Relaxed structures: P-31m CdAs2O6(10-12) on Fm-3m Rb2O(110)

2 cells of CdAs2O6(10-12) on 3 of Rb2O(110), with [1-210] along [1-10]; the film is strained by +3.6% and −2.1% in the plane and −0.8% along its normal. The learned potential PET-MAD placed the film on the substrate, for up to three pairs of terminations. DFT then relaxed up to 6 Å on each side of the interface, with the rest of the substrate held and the rest of the film rigid, and the same atoms of each slab alone.

The interface (36 As, 18 Cd, 132 O and 48 Rb atoms), relaxed in r2SCAN+rVV10:
234
Lattice="4.7417 0 0 0 20.1173 0 0 0 50.4" pbc="T T F"
Rb 0.004 1.752 6.596
Rb 4.738 4.96 6.597
Rb 0.004 8.457 6.596
Rb 4.738 11.666 6.597
Rb 0.004 15.163 6.596
Rb 4.738 18.371 6.597
O 2.362 3.351 6.96
O 2.362 10.057 6.96
O 2.362 16.763 6.96
O 4.736 0 8.909
O 4.736 6.706 8.909
O 4.736 13.412 8.909
Rb 2.371 1.66 9.096
Rb 2.368 5.045 9.092
Rb 2.371 8.366 9.096
Rb 2.368 11.751 9.092
Rb 2.371 15.071 9.096
Rb 2.368 18.457 9.092
Rb 0 1.676 11.47
O 2.371 3.353 11.47
Rb 0 5.029 11.47
Rb 0 8.382 11.47
O 2.371 10.059 11.47
Rb 0 11.735 11.47
Rb 0 15.088 11.47
O 2.371 16.765 11.47
Rb 0 18.441 11.47
O 0 0 13.841
Rb 2.371 1.676 13.841
Rb 2.371 5.029 13.841
O 0 6.706 13.841
Rb 2.371 8.382 13.841
Rb 2.371 11.735 13.841
O 0 13.412 13.841
Rb 2.371 15.088 13.841
Rb 2.371 18.441 13.841
Rb 0 1.676 16.212
O 2.371 3.353 16.212
Rb 0 5.029 16.212
Rb 0 8.382 16.212
O 2.371 10.059 16.212
Rb 0 11.735 16.212
Rb 0 15.088 16.212
O 2.371 16.765 16.212
Rb 0 18.441 16.212
O 0 0 18.583
Rb 2.371 1.676 18.583
Rb 2.371 5.029 18.583
O 0 6.706 18.583
Rb 2.371 8.382 18.583
Rb 2.371 11.735 18.583
O 0 13.412 18.583
Rb 2.371 15.088 18.583
Rb 2.371 18.441 18.583
O 2.403 3.447 20.841
O 2.379 10.098 20.755
O 2.415 16.674 20.844
Rb 4.712 5.179 20.874
Rb 4.727 1.748 21.015
Rb 4.725 11.716 20.977
Rb 0.036 8.574 21.095
Rb 4.74 15.087 21.086
Rb 0.105 18.325 21.117
Rb 1.985 3.745 23.417
Rb 2.354 10.171 23.559
Rb 2.72 16.945 23.622
Rb 2.478 0.071 23.68
O 0.146 8.111 23.746
O 0.06 12.004 23.696
Rb 2.143 13.711 23.695
Rb 2.563 6.897 23.759
O 0.157 18.758 23.829
O 0.285 1.76 23.986
O 4.295 14.698 24.605
O 4.147 4.125 24.971
As 4.409 2.423 25.366
As 4.666 11.934 25.377
O 1.592 15.704 25.685
O 1.523 5.407 25.8
Cd 0.079 8.545 25.789
O 3.044 11.94 25.764
O 3.05 1.638 25.892
O 0.751 10.605 25.935
Cd 0.092 18.562 25.863
As 0.028 14.958 26.212
O 3.89 6.37 26.315
O 0.695 13.203 26.363
O 3.918 16.596 26.353
As 0.039 4.835 26.594
O 0.628 2.976 26.716
O 1.826 7.716 27.066
O 1.844 17.877 27.062
As 2.426 16.065 27.235
As 2.413 6.012 27.316
O 3.346 14.5 27.328
O 3.309 4.395 27.54
O 3.919 9.11 27.838
Cd 2.344 12.327 27.809
O 3.931 19.254 27.817
O 0.952 15.352 27.942
Cd 2.417 2.162 28.001
O 0.937 5.283 28.099
O 1.555 0.043 28.322
O 1.584 10.075 28.4
As 2.437 18.531 28.618
As 2.43 8.482 28.652
O 3.003 16.806 28.845
O 3.008 6.71 28.865
O 4.227 1.437 29.11
O 4.19 11.475 29.113
As 0.068 9.754 29.321
As 0.082 19.807 29.321
O 0.939 8.129 29.615
O 0.946 18.228 29.608
O 1.548 2.852 29.911
O 1.556 12.888 29.895
Cd 0.085 15.966 29.936
Cd 0.066 5.99 30.062
O 3.34 9.036 30.137
O 3.32 19.153 30.104
O 3.926 3.761 30.421
O 3.926 13.82 30.421
As 0.059 2.15 30.695
As 0.059 12.209 30.695
O 0.661 0.412 30.898
O 0.661 10.47 30.898
O 1.832 5.168 31.21
O 1.832 15.226 31.21
As 2.441 3.433 31.409
As 2.441 13.491 31.409
O 3.316 1.823 31.687
O 3.316 11.881 31.687
O 3.918 6.592 31.996
O 3.918 16.651 31.996
Cd 2.436 9.701 32.098
Cd 2.436 19.759 32.098
O 0.955 2.746 32.198
O 0.955 12.805 32.198
O 1.556 7.52 32.511
O 1.556 17.579 32.511
As 2.43 5.91 32.786
As 2.43 15.968 32.786
O 3.032 4.171 32.989
O 3.032 14.229 32.989
O 4.202 8.927 33.301
O 4.202 18.985 33.301
As 0.07 7.192 33.499
As 0.07 17.251 33.499
O 0.945 5.582 33.778
O 0.945 15.641 33.778
O 1.547 0.293 34.087
O 1.547 10.351 34.087
Cd 0.065 3.401 34.188
Cd 0.065 13.46 34.188
O 3.326 6.505 34.289
O 3.326 16.564 34.289
O 3.926 1.221 34.602
O 3.926 11.28 34.602
As 0.059 9.669 34.877
As 0.059 19.727 34.877
O 0.661 7.93 35.08
O 0.661 17.989 35.08
O 1.832 2.627 35.392
O 1.832 12.686 35.392
As 2.441 0.892 35.59
As 2.441 10.951 35.59
O 3.316 9.341 35.868
O 3.316 19.4 35.868
O 3.918 4.052 36.178
O 3.918 14.111 36.178
Cd 2.436 7.16 36.279
Cd 2.436 17.219 36.279
O 0.955 0.206 36.38
O 0.955 10.264 36.38
O 1.556 4.98 36.693
O 1.556 15.039 36.693
As 2.43 3.369 36.968
As 2.43 13.428 36.968
O 3.032 1.631 37.17
O 3.032 11.689 37.17
O 4.202 6.386 37.483
O 4.202 16.445 37.483
As 0.07 4.652 37.681
As 0.07 14.71 37.681
O 0.945 3.041 37.959
O 0.945 13.1 37.959
O 1.569 7.788 38.289
O 1.569 17.847 38.289
Cd 0.087 0.842 38.417
Cd 0.087 10.9 38.417
O 3.326 3.954 38.459
O 3.326 14.012 38.459
O 3.928 8.694 38.809
O 3.928 18.753 38.809
As 0.071 7.107 39.05
As 0.071 17.166 39.05
O 0.667 5.37 39.24
O 0.667 15.429 39.24
O 1.849 0.016 39.678
O 1.849 10.074 39.678
As 2.437 8.382 39.809
As 2.437 18.441 39.809
O 3.34 6.749 40.102
O 3.34 16.808 40.102
O 3.959 1.36 40.42
Cd 2.389 4.406 40.396
O 3.959 11.418 40.42
Cd 2.389 14.465 40.396
O 0.935 7.664 40.566
O 0.935 17.722 40.566
O 1.578 2.318 40.932
O 1.578 12.377 40.932
As 2.478 0.741 41.296
As 2.478 10.799 41.296
O 3.054 8.991 41.429
O 3.054 19.049 41.429
O 4.223 3.73 41.542
O 4.223 13.789 41.542
As 0.107 1.95 41.953
As 0.107 12.009 41.953
O 1.641 5.36 42.212
O 1.641 15.418 42.212
O 1.01 0.417 42.275
Cd 4.257 7.348 42.29
O 1.01 10.476 42.275
Cd 4.257 17.407 42.29
O 3.377 1.345 42.739
O 3.377 11.404 42.739
As 0.351 4.525 42.855
As 0.351 14.584 42.855
O 0.701 2.945 43.47
O 0.701 13.003 43.47
O 4.177 5.685 43.648
O 4.177 15.743 43.648

The strained slab of P-31m CdAs2O6(10-12) alone (36 As, 18 Cd and 108 O atoms), relaxed in r2SCAN+rVV10:
162
Lattice="4.7417 0 0 0 20.1173 0 0 0 32" pbc="T T F"
O 0.714 1.18 6.57
O 0.715 11.242 6.571
O 4.19 3.913 6.732
O 4.189 13.973 6.731
As 4.524 2.33 7.353
As 4.522 12.391 7.353
O 1.495 5.494 7.458
O 1.49 15.562 7.458
O 3.86 6.433 7.925
Cd 0.599 9.543 7.899
O 3.866 16.498 7.92
Cd 0.598 19.601 7.9
O 3.232 1.49 7.983
O 3.232 11.548 7.984
As 0.023 4.908 8.245
As 0.021 14.969 8.244
O 0.634 3.123 8.675
O 0.635 13.184 8.676
O 1.818 7.92 8.761
O 1.815 17.976 8.755
As 2.391 6.112 8.894
As 2.396 16.171 8.89
O 3.291 4.542 9.263
O 3.293 14.6 9.27
O 3.938 9.246 9.623
O 3.934 19.308 9.624
Cd 2.479 2.445 9.798
O 0.911 5.5 9.768
Cd 2.479 12.503 9.799
O 0.915 15.561 9.765
O 1.531 0.105 10.079
O 1.527 10.166 10.077
As 2.434 8.535 10.376
As 2.433 18.588 10.372
O 3.014 6.842 10.515
O 3.013 16.893 10.514
O 4.214 1.486 10.945
O 4.213 11.544 10.947
As 0.061 9.807 11.138
As 0.063 19.866 11.137
O 0.95 8.224 11.383
O 0.952 18.284 11.383
O 1.538 2.913 11.731
O 1.538 12.973 11.731
Cd 0.039 6.019 11.77
Cd 0.04 16.077 11.769
O 3.305 9.125 11.897
O 3.3 19.192 11.89
O 3.925 3.819 12.232
O 3.925 13.878 12.232
As 0.058 2.209 12.507
As 0.058 12.267 12.507
O 0.66 0.47 12.709
O 0.66 10.529 12.709
O 1.831 5.226 13.022
O 1.831 15.284 13.022
As 2.44 3.491 13.22
As 2.44 13.55 13.22
O 3.315 1.881 13.498
O 3.315 11.939 13.498
O 3.917 6.65 13.808
O 3.917 16.709 13.808
Cd 2.435 9.759 13.909
Cd 2.435 19.817 13.909
O 0.954 2.804 14.01
O 0.954 12.863 14.01
O 1.555 7.579 14.323
O 1.555 17.637 14.323
As 2.429 5.968 14.598
As 2.429 16.026 14.598
O 3.031 4.229 14.8
O 3.031 14.288 14.8
O 4.201 8.985 15.113
O 4.201 19.043 15.113
As 0.069 7.25 15.311
As 0.069 17.309 15.311
O 0.944 5.64 15.589
O 0.944 15.699 15.589
O 1.546 0.351 15.899
O 1.546 10.409 15.899
Cd 0.064 3.459 16
Cd 0.064 13.518 16
O 3.325 6.563 16.101
O 3.325 16.622 16.101
O 3.925 1.279 16.414
O 3.925 11.338 16.414
As 0.058 9.727 16.688
As 0.058 19.785 16.688
O 0.66 7.988 16.891
O 0.66 18.047 16.891
O 1.831 2.685 17.204
O 1.831 12.744 17.204
As 2.44 0.951 17.402
As 2.44 11.009 17.402
O 3.315 9.399 17.68
O 3.315 19.458 17.68
O 3.917 4.11 17.99
O 3.917 14.169 17.99
Cd 2.435 7.218 18.091
Cd 2.435 17.277 18.091
O 0.954 0.264 18.192
O 0.954 10.322 18.192
O 1.555 5.038 18.505
O 1.555 15.097 18.505
As 2.429 3.427 18.779
As 2.429 13.486 18.779
O 3.031 1.689 18.982
O 3.031 11.747 18.982
O 4.201 6.444 19.295
O 4.201 16.503 19.295
As 0.069 4.71 19.493
As 0.069 14.768 19.493
O 0.944 3.1 19.771
O 0.944 13.158 19.771
O 1.568 7.846 20.1
O 1.568 17.905 20.1
Cd 0.086 0.9 20.228
Cd 0.086 10.959 20.228
O 3.325 4.012 20.271
O 3.325 14.07 20.271
O 3.927 8.752 20.62
O 3.927 18.811 20.62
As 0.07 7.165 20.862
As 0.07 17.224 20.862
O 0.666 5.428 21.052
O 0.666 15.487 21.052
O 1.848 0.074 21.489
O 1.848 10.132 21.489
As 2.435 8.44 21.621
As 2.435 18.499 21.621
O 3.339 6.807 21.914
O 3.339 16.866 21.914
O 3.958 1.418 22.232
Cd 2.388 4.464 22.208
O 3.958 11.477 22.232
Cd 2.388 14.523 22.208
O 0.934 7.722 22.378
O 0.934 17.78 22.378
O 1.577 2.376 22.744
O 1.577 12.435 22.744
As 2.477 0.799 23.108
As 2.477 10.857 23.108
O 3.053 9.049 23.24
O 3.053 19.107 23.24
O 4.222 3.788 23.354
O 4.222 13.847 23.354
As 0.106 2.009 23.765
As 0.106 12.067 23.765
O 1.64 5.418 24.024
O 1.64 15.476 24.024
O 1.009 0.475 24.087
Cd 4.256 7.406 24.102
O 1.009 10.534 24.087
Cd 4.256 17.465 24.102
O 3.376 1.403 24.55
O 3.376 11.462 24.55
As 0.35 4.583 24.666
As 0.35 14.642 24.666
O 0.7 3.003 25.282
O 0.7 13.061 25.282
O 4.176 5.743 25.46
O 4.176 15.801 25.46
